Relaxed surfaces of Ba2ZnWO6 (Fm-3m)

Miller indices refer to the conventional cell with roughly a = 8.3 Å. A slab's termination, or an adsorbate's site, needn't be the most stable one. Unless it was free, the lattice is the bulk crystal's, which may come from another functional.

A (110) slab (6 Ba, 18 O, 3 W and 3 Zn atoms), relaxed in r2SCAN:
30
Lattice="5.7462 0 0 0 8.1263 0 0 0 24.2727" pbc="T T F"
O 1.468 0 7.975
O 4.278 0 7.975
W 2.873 0 9.078
Ba 0 1.856 9.28
O 2.873 2.017 9.255
O 2.873 6.109 9.255
Ba 0 6.271 9.28
Zn 2.873 4.063 9.606
O 1.496 0 10.632
O 4.25 0 10.632
O 1.323 4.063 10.748
O 4.423 4.063 10.748
Zn 0 0 12.136
Ba 2.873 1.852 12.136
O 0 2.155 12.136
W 0 4.063 12.136
O 0 5.971 12.136
Ba 2.873 6.274 12.136
O 1.323 4.063 13.525
O 4.423 4.063 13.525
O 1.496 0 13.641
O 4.25 0 13.641
Zn 2.873 4.063 14.667
Ba 0 1.856 14.993
O 2.873 2.017 15.017
O 2.873 6.109 15.017
Ba 0 6.271 14.993
W 2.873 0 15.195
O 1.468 0 16.298
O 4.278 0 16.298

A (110) slab with OH added as an adsorbate (6 Ba, 1 H, 19 O, 3 W and 3 Zn atoms, net moment 1 μB), relaxed in r2SCAN with the first 18 atoms held:
32
Lattice="5.7462 0 0 0 8.1263 0 0 0 24.2727" pbc="T T F"
O 1.468 0 6.725
O 4.278 0 6.725
W 2.873 0 7.828
Ba 0 1.856 8.03
O 2.873 2.017 8.005
O 2.873 6.109 8.005
Ba 0 6.271 8.03
Zn 2.873 4.063 8.356
O 1.496 0 9.382
O 4.25 0 9.382
O 1.323 4.063 9.498
O 4.423 4.063 9.498
Zn 0 0 10.886
Ba 2.873 1.852 10.886
O 0 2.155 10.886
W 0 4.063 10.886
O 0 5.971 10.886
Ba 2.873 6.274 10.886
O 4.326 4.065 12.154
O 1.285 4.068 12.331
O 1.442 8.021 12.34
O 4.246 0.061 12.424
Zn 2.879 4.09 13.496
O 2.65 6.295 13.606
O 2.707 1.955 13.656
Ba 5.606 6.246 13.811
Ba 5.597 2.015 13.856
W 2.767 0.105 13.998
O 4.192 4.152 14.947
O 1.325 0.08 15.048
O 4.125 8.124 15.134
H 3.825 4.211 15.832

A (110) slab (6 Ba, 18 O, 3 W and 3 Zn atoms), relaxed in HSE06+D4 with the first 18 atoms held:
30
Lattice="5.7462 0 0 0 8.1263 0 0 0 24.2727" pbc="T T F"
O 1.468 0 6.725
O 4.278 0 6.725
W 2.873 0 7.828
Ba 0 1.856 8.03
O 2.873 2.017 8.005
O 2.873 6.109 8.005
Ba 0 6.271 8.03
Zn 2.873 4.063 8.356
O 1.496 0 9.382
O 4.25 0 9.382
O 1.323 4.063 9.498
O 4.423 4.063 9.498
Zn 0 0 10.886
Ba 2.873 1.852 10.886
O 0 2.155 10.886
W 0 4.063 10.886
O 0 5.971 10.886
Ba 2.873 6.274 10.886
O 1.315 4.063 12.262
O 4.431 4.063 12.262
O 1.501 0 12.372
O 4.245 0 12.372
Zn 2.873 4.063 13.393
Ba 0 1.839 13.703
O 2.873 2.007 13.731
O 2.873 6.12 13.731
Ba 0 6.287 13.703
W 2.873 0 13.913
O 1.474 0 15.008
O 4.273 0 15.008

A (110) slab with OH added as an adsorbate (6 Ba, 1 H, 19 O, 3 W and 3 Zn atoms, net moment 1 μB), relaxed in HSE06+D4 with the first 18 atoms held:
32
Lattice="5.7462 0 0 0 8.1263 0 0 0 24.2727" pbc="T T F"
O 1.468 0 6.725
O 4.278 0 6.725
W 2.873 0 7.828
Ba 0 1.856 8.03
O 2.873 2.017 8.005
O 2.873 6.109 8.005
Ba 0 6.271 8.03
Zn 2.873 4.063 8.356
O 1.496 0 9.382
O 4.25 0 9.382
O 1.323 4.063 9.498
O 4.423 4.063 9.498
Zn 0 0 10.886
Ba 2.873 1.852 10.886
O 0 2.155 10.886
W 0 4.063 10.886
O 0 5.971 10.886
Ba 2.873 6.274 10.886
O 1.421 4.07 12.136
O 4.478 4.066 12.325
O 4.26 8.006 12.358
O 1.503 0.081 12.462
Zn 2.872 4.061 13.464
O 3.038 1.982 13.644
O 3.177 6.351 13.555
Ba 0.154 2.033 13.837
Ba 0.154 6.283 13.802
W 2.972 0.15 13.989
O 1.564 4.204 14.913
O 4.424 0.129 15.017
O 1.64 8.12 15.135
H 1.919 4.241 15.801
